Relaxed structures: F-43m GaAs(111)B on R-3m TlErS2(0001)

4 cells of GaAs(111)B on 4 of TlErS2(0001), with [01-1] along [1-210]; the film is strained by −1.2% and −1.2% in the plane and +0.7% along its normal. The learned potential PET-MAD placed the film on the substrate, for up to three pairs of terminations. DFT then relaxed up to 6 Å on each side of the interface, with the rest of the substrate held and the rest of the film rigid, and the same atoms of each slab alone.

The interface (28 As, 12 Er, 28 Ga, 24 S and 12 Tl atoms), relaxed in r2SCAN+rVV10:
104
Lattice="-7.8907 0 0 3.9454 -6.8336 0 0 0 57.6" pbc="T T F"
Tl -2.065 -3.468 6.821
Tl -4.038 -0.051 6.821
S -0.037 -4.573 8.684
S -3.921 -4.535 8.749
S -2.01 -1.156 8.684
S -5.894 -1.118 8.749
Er 1.985 -5.684 10.19
Er 0.013 -2.267 10.19
Er -1.99 -5.7 10.266
Er -3.962 -2.283 10.266
S 1.94 -3.43 11.736
S -0.033 -0.014 11.736
S 0.03 -6.81 11.756
S -1.943 -3.393 11.756
Tl -3.945 -4.556 13.987
Tl 0 -4.556 13.987
Tl -5.918 -1.139 13.987
Tl -1.973 -1.139 13.987
S -1.973 -5.695 16.244
S 1.973 -5.695 16.244
S -3.945 -2.278 16.244
S 0 -2.278 16.244
Er -1.973 -3.417 17.722
Er 1.973 -3.417 17.722
Er -3.945 0 17.722
Er 0 0 17.722
S -3.945 -4.556 19.2
S 0 -4.556 19.2
S -5.918 -1.139 19.2
S -1.973 -1.139 19.2
Tl -1.973 -5.695 21.457
Tl 1.973 -5.695 21.457
Tl -3.945 -2.278 21.457
Tl 0 -2.278 21.457
S -1.897 -3.374 23.695
S 1.915 -3.397 23.669
S -0.01 -0.066 23.67
S 0.023 -6.824 23.878
Er -3.929 -4.551 24.946
Er 0.017 -4.514 25.291
Er -5.937 -1.153 25.257
Er -1.927 -1.149 25.291
S -2.135 -5.637 26.662
S 2.17 -5.583 26.718
S -3.977 -2.45 26.665
S 0.035 -2.261 26.669
Ga -3.937 -4.548 28.206
Tl 0.045 -6.808 28.805
Tl -1.509 -3.143 28.903
As -6.003 -1.187 30.668
As -3.985 -4.58 30.774
As -0.014 -4.542 30.914
As -1.953 -1.167 30.92
Ga -1.959 -5.815 31.683
Ga 1.946 -5.713 31.712
Ga -4.04 -2.202 31.683
Ga 0.043 -2.265 31.833
As -2.013 -5.719 34.154
As 1.963 -5.715 34.175
As -3.975 -2.321 34.154
As -0.015 -2.302 34.244
Ga -1.994 -3.445 35.017
Ga 1.951 -3.445 35.017
Ga -3.967 -0.028 35.017
Ga -0.022 -0.028 35.017
As -1.994 -3.445 37.464
As 1.951 -3.445 37.464
As -3.967 -0.028 37.464
As -0.021 -0.028 37.464
Ga -3.967 -4.583 38.301
Ga -0.022 -4.583 38.301
Ga -5.94 -1.167 38.301
Ga -1.994 -1.167 38.301
As -3.967 -4.584 40.747
As -0.021 -4.584 40.747
As -5.94 -1.167 40.747
As -1.994 -1.167 40.747
Ga -1.994 -5.723 41.584
Ga 1.951 -5.723 41.584
Ga -3.967 -2.306 41.584
Ga -0.022 -2.306 41.584
As -1.994 -5.723 44.03
As 1.951 -5.723 44.03
As -3.967 -2.306 44.03
As -0.021 -2.306 44.03
Ga -1.994 -3.445 44.867
Ga 1.951 -3.445 44.867
Ga -3.967 -0.028 44.867
Ga -0.022 -0.028 44.867
As -1.996 -3.452 47.3
As 1.95 -3.446 47.321
As -3.977 -0.023 47.299
As -0.015 -0.023 47.299
Ga -1.997 -1.166 48.103
Ga -3.96 -4.588 48.19
Ga -0.033 -4.589 48.189
Ga -5.941 -1.158 48.186
As -1.991 -1.174 50.6
As -3.695 -4.748 50.669
As -0.296 -4.75 50.667
As -5.937 -0.863 50.665
Ga 1.951 -5.552 50.751
Ga -4.117 -2.402 50.753
Ga 0.134 -2.404 50.752

The strained slab of F-43m GaAs(111)B alone (28 As and 28 Ga atoms), relaxed in r2SCAN+rVV10:
56
Lattice="-7.8907 0 0 3.9454 -6.8336 0 0 0 34.56" pbc="T T F"
Ga -2.007 -3.417 6.736
As -5.921 -1.159 7.709
As -3.859 -4.521 8.013
As -0.131 -4.502 8.005
As -1.978 -1.262 8.014
Ga 1.947 -5.7 8.506
Ga -1.985 -5.88 8.88
Ga -4.093 -2.215 8.886
Ga 0.136 -2.208 8.88
As 1.96 -5.711 11.103
As -1.982 -5.717 11.3
As -3.957 -2.294 11.307
As -0.006 -2.294 11.3
Ga -1.981 -3.436 12.086
Ga 1.965 -3.436 12.086
Ga -3.953 -0.019 12.086
Ga -0.008 -0.019 12.086
As -1.981 -3.436 14.533
As 1.965 -3.436 14.533
As -3.953 -0.019 14.533
As -0.008 -0.019 14.533
Ga -3.954 -4.575 15.369
Ga -0.008 -4.575 15.369
Ga -5.926 -1.158 15.369
Ga -1.981 -1.158 15.369
As -3.953 -4.575 17.816
As -0.008 -4.575 17.816
As -5.926 -1.158 17.816
As -1.981 -1.158 17.816
Ga -1.981 -5.714 18.652
Ga 1.965 -5.714 18.652
Ga -3.953 -2.297 18.652
Ga -0.008 -2.297 18.652
As -1.98 -5.714 21.099
As 1.965 -5.714 21.099
As -3.953 -2.297 21.099
As -0.008 -2.297 21.099
Ga -1.981 -3.436 21.936
Ga 1.965 -3.436 21.936
Ga -3.953 -0.019 21.936
Ga -0.008 -0.019 21.936
As -1.982 -3.444 24.368
As 1.964 -3.437 24.389
As -3.963 -0.014 24.368
As -0.001 -0.014 24.368
Ga -1.983 -1.157 25.172
Ga -3.946 -4.579 25.259
Ga -0.019 -4.58 25.258
Ga -5.928 -1.149 25.255
As -3.682 -4.739 27.738
As -0.282 -4.741 27.736
As -1.977 -1.165 27.669
As -5.923 -0.855 27.733
Ga 1.964 -5.543 27.82
Ga -4.103 -2.393 27.822
Ga 0.148 -2.395 27.821

The interface (28 As, 12 Er, 28 Ga, 24 S and 12 Tl atoms), relaxed in r2SCAN+rVV10:
104
Lattice="-7.8907 0 0 3.9454 -6.8336 0 0 0 60.48" pbc="T T F"
Tl -2.065 -3.468 6.662
Tl -4.038 -0.051 6.662
S -0.037 -4.573 8.524
S -2.01 -1.156 8.524
S -3.921 -4.535 8.59
S -5.894 -1.118 8.59
Er 1.985 -5.684 10.03
Er 0.013 -2.267 10.03
Er -1.99 -5.7 10.107
Er -3.962 -2.283 10.107
S 0.03 -6.81 11.597
S -1.943 -3.393 11.597
S 1.94 -3.43 11.576
S -0.033 -0.014 11.576
Tl -3.945 -4.556 13.828
Tl 0 -4.556 13.828
Tl -5.918 -1.139 13.828
Tl -1.973 -1.139 13.828
S -1.973 -5.695 16.085
S 1.973 -5.695 16.085
S -3.945 -2.278 16.085
S 0 -2.278 16.085
Er -1.973 -3.417 17.563
Er 1.973 -3.417 17.563
Er -3.945 0 17.563
Er 0 0 17.563
S -3.945 -4.556 19.041
S 0 -4.556 19.041
S -5.918 -1.139 19.041
S -1.973 -1.139 19.041
Tl -1.973 -5.695 21.298
Tl 1.973 -5.695 21.298
Tl -3.945 -2.278 21.298
Tl 0 -2.278 21.298
S -3.926 -6.813 23.512
S -5.896 -3.399 23.512
S -1.997 -3.424 23.491
S -3.971 -0.008 23.493
Er -3.959 -4.554 25.031
Er 0.007 -4.541 24.983
Er -5.941 -1.144 25.035
Er -1.964 -1.126 24.984
S 1.955 -5.695 26.427
S -0.029 -2.286 26.434
S -1.949 -5.678 26.479
S -3.928 -2.248 26.482
Tl 0.068 -6.77 28.389
Tl -1.937 -3.376 28.453
As -2.119 -5.737 31.2
As -4.177 -2.215 31.192
As -0.083 -2.216 31.2
Ga -3.698 -4.296 32.298
Ga -0.574 -4.281 32.313
Ga -2.13 -1.585 32.295
Ga -6.074 -1.105 32.291
As -4.134 -4.538 34.693
As -0.135 -4.538 34.699
As -6.082 -1.104 34.72
As -2.138 -1.079 34.688
Ga -0.179 -6.811 35.541
Ga 3.795 -6.811 35.539
Ga -2.136 -3.384 35.521
Ga 1.811 -3.363 35.541
As -0.173 -6.797 37.983
As 3.772 -6.797 37.983
As -2.146 -3.38 37.983
As 1.8 -3.38 37.983
Ga -2.146 -5.657 38.819
Ga 1.8 -5.657 38.819
Ga -4.119 -2.241 38.819
Ga -0.173 -2.241 38.819
As -2.146 -5.658 41.266
As 1.8 -5.658 41.266
As -4.118 -2.241 41.266
As -0.173 -2.241 41.266
Ga -4.119 -4.519 42.102
Ga -0.173 -4.519 42.102
Ga -6.091 -1.102 42.102
Ga -2.146 -1.102 42.102
As -4.118 -4.519 44.549
As -0.173 -4.519 44.549
As -6.091 -1.102 44.549
As -2.146 -1.102 44.549
Ga -0.173 -6.796 45.386
Ga 3.772 -6.796 45.386
Ga -2.146 -3.38 45.386
Ga 1.8 -3.38 45.386
As -0.173 -6.797 47.832
As 3.772 -6.797 47.832
As -2.146 -3.38 47.832
As 1.8 -3.38 47.832
Ga -2.137 -5.652 48.594
Ga 1.791 -5.651 48.591
Ga -0.173 -2.252 48.59
Ga -4.119 -2.241 48.901
As -2.186 -5.675 51.01
As 1.833 -5.674 51.009
As -0.175 -2.202 51.007
Ga -0.177 -4.521 51.3
As -4.122 -2.242 51.642
Ga -4.122 -4.759 52.191
Ga -6.303 -0.979 52.186
Ga -1.939 -0.98 52.179
As 3.769 -6.8 53.769

The strained slab of F-43m GaAs(111)B alone (28 As and 28 Ga atoms), relaxed in r2SCAN+rVV10:
56
Lattice="-7.8907 0 0 3.9454 -6.8336 0 0 0 35.84" pbc="T T F"
As -2.13 -5.735 6.667
As -4.193 -2.191 6.662
As -0.092 -2.207 6.668
Ga -3.682 -4.266 7.756
Ga -0.595 -4.268 7.77
Ga -2.141 -1.596 7.755
Ga -6.09 -1.096 7.774
As -4.15 -4.53 10.148
As -2.145 -1.057 10.147
As -0.133 -4.535 10.157
As -6.092 -1.094 10.194
Ga -0.189 -6.803 11.003
Ga 3.789 -6.799 11.001
Ga -2.143 -3.374 10.969
Ga 1.804 -3.351 11.003
As -0.176 -6.787 13.441
As 3.769 -6.787 13.441
As -2.149 -3.37 13.441
As 1.796 -3.37 13.441
Ga -2.149 -5.648 14.277
Ga 1.796 -5.648 14.277
Ga -4.122 -2.231 14.277
Ga -0.176 -2.231 14.277
As -2.149 -5.648 16.724
As 1.796 -5.648 16.724
As -4.122 -2.231 16.724
As -0.176 -2.231 16.724
Ga -4.122 -4.509 17.56
Ga -0.177 -4.509 17.56
Ga -6.095 -1.092 17.56
Ga -2.149 -1.092 17.56
As -4.122 -4.509 20.007
As -0.176 -4.509 20.007
As -6.095 -1.092 20.007
As -2.149 -1.092 20.007
Ga -0.177 -6.787 20.843
Ga 3.769 -6.787 20.843
Ga -2.149 -3.37 20.843
Ga 1.796 -3.37 20.843
As -0.176 -6.787 23.29
As 3.769 -6.787 23.29
As -2.149 -3.37 23.29
As 1.796 -3.37 23.29
Ga 1.788 -5.642 24.049
Ga -0.176 -2.242 24.048
Ga -2.141 -5.642 24.052
Ga -4.122 -2.231 24.359
As -2.189 -5.665 26.468
As 1.83 -5.665 26.467
As -0.178 -2.192 26.465
Ga -0.181 -4.511 26.758
As -4.126 -2.233 27.099
Ga -4.125 -4.749 27.649
Ga -6.307 -0.969 27.644
Ga -1.942 -0.971 27.637
As 3.765 -6.79 29.227
